Relaxed structures from a DFT study of Al on Cu's site in Cu (Fm-3m)

They can include metastable forms and reference structures, such as a clean host or a free molecule. Learned potentials proposed many of the starting structures, and made any amorphous part.

A periodic cell (AlCu107), relaxed in PBEsol:
108
Lattice="0 0 10.6901 10.6901 0 0 0 10.6901 0" pbc="T T T"
Cu 1.779 0.003 1.781
Cu 5.333 0.003 1.788
Cu 8.916 0.003 1.788
Cu 0 1.788 1.781
Cu 3.559 1.788 1.78
Cu 7.124 1.794 1.787
Cu 1.78 3.568 1.779
Cu 5.34 3.568 1.781
Cu 8.909 3.569 1.781
Cu 0 5.348 1.779
Cu 3.559 5.348 1.779
Cu 7.124 5.348 1.781
Cu 1.779 7.129 1.779
Cu 5.34 7.128 1.781
Cu 8.909 7.128 1.781
Cu 0 8.909 1.78
Cu 3.559 8.909 1.781
Cu 7.124 8.902 1.787
Cu 0.002 0.003 3.564
Cu 3.557 0.003 3.563
Cu 7.125 0.003 3.565
Cu 1.779 1.786 3.561
Cu 5.341 1.788 3.561
Cu 8.909 1.788 3.562
Cu 0 3.568 3.561
Cu 3.56 3.568 3.561
Cu 7.125 3.57 3.564
Cu 1.78 5.348 3.56
Cu 5.342 5.348 3.562
Cu 8.908 5.348 3.561
Cu 0 7.128 3.561
Cu 3.559 7.128 3.562
Cu 7.125 7.126 3.563
Cu 1.78 8.911 3.561
Cu 5.341 8.909 3.562
Cu 8.909 8.909 3.562
Cu 1.779 0.003 5.341
Cu 5.34 0.003 5.341
Cu 8.909 0.003 5.341
Cu -0.001 1.786 5.341
Cu 3.559 1.786 5.341
Cu 7.125 1.788 5.342
Cu 1.78 3.567 5.341
Cu 5.342 3.568 5.342
Cu 8.908 3.568 5.341
Cu 3.561 5.348 5.342
Cu 7.125 5.348 5.341
Cu 10.688 5.348 5.341
Cu 1.779 7.13 5.341
Cu 5.342 7.128 5.341
Cu 8.907 7.128 5.341
Cu -0.001 8.911 5.341
Cu 3.559 8.911 5.342
Cu 7.125 8.909 5.341
Cu 0.002 0.003 7.119
Cu 3.557 0.003 7.119
Cu 7.124 0.004 7.118
Cu 1.779 1.786 7.121
Cu 5.34 1.789 7.121
Cu 8.909 1.788 7.121
Cu 0 3.569 7.121
Cu 3.559 3.569 7.121
Cu 7.125 3.571 7.119
Cu 1.779 5.348 7.123
Cu 5.342 5.348 7.122
Cu 8.907 5.348 7.121
Cu -0.001 7.128 7.121
Cu 3.559 7.128 7.121
Cu 7.125 7.126 7.119
Cu 1.779 8.911 7.122
Cu 5.34 8.909 7.121
Cu 8.909 8.909 7.121
Cu 1.779 0.003 8.902
Cu 5.332 0.003 8.894
Cu 8.916 0.003 8.895
Cu 0 1.788 8.902
Cu 3.559 1.788 8.902
Cu 7.124 1.795 8.895
Cu 1.78 3.568 8.904
Cu 5.34 3.569 8.902
Cu 8.909 3.569 8.902
Cu -0.001 5.348 8.904
Cu 3.56 5.348 8.904
Cu 7.125 5.349 8.902
Cu 1.779 7.128 8.904
Cu 5.34 7.128 8.902
Cu 8.909 7.128 8.902
Cu 0 8.909 8.902
Cu 3.559 8.909 8.902
Cu 7.124 8.901 8.895
Cu 0.003 0.003 10.686
Cu 3.556 0.003 10.687
Al 7.124 0.003 10.686
Cu 1.779 1.788 10.687
Cu 5.333 1.794 10.686
Cu 8.916 1.795 10.686
Cu 0.002 3.571 10.686
Cu 3.557 3.57 10.687
Cu 7.125 3.571 10.686
Cu 1.78 5.348 10.687
Cu 5.34 5.348 10.687
Cu 8.909 5.349 10.687
Cu 0.002 7.126 10.687
Cu 3.557 7.126 10.687
Cu 7.124 7.126 10.687
Cu 1.779 8.909 10.687
Cu 5.333 8.902 10.687
Cu 8.916 8.901 10.687
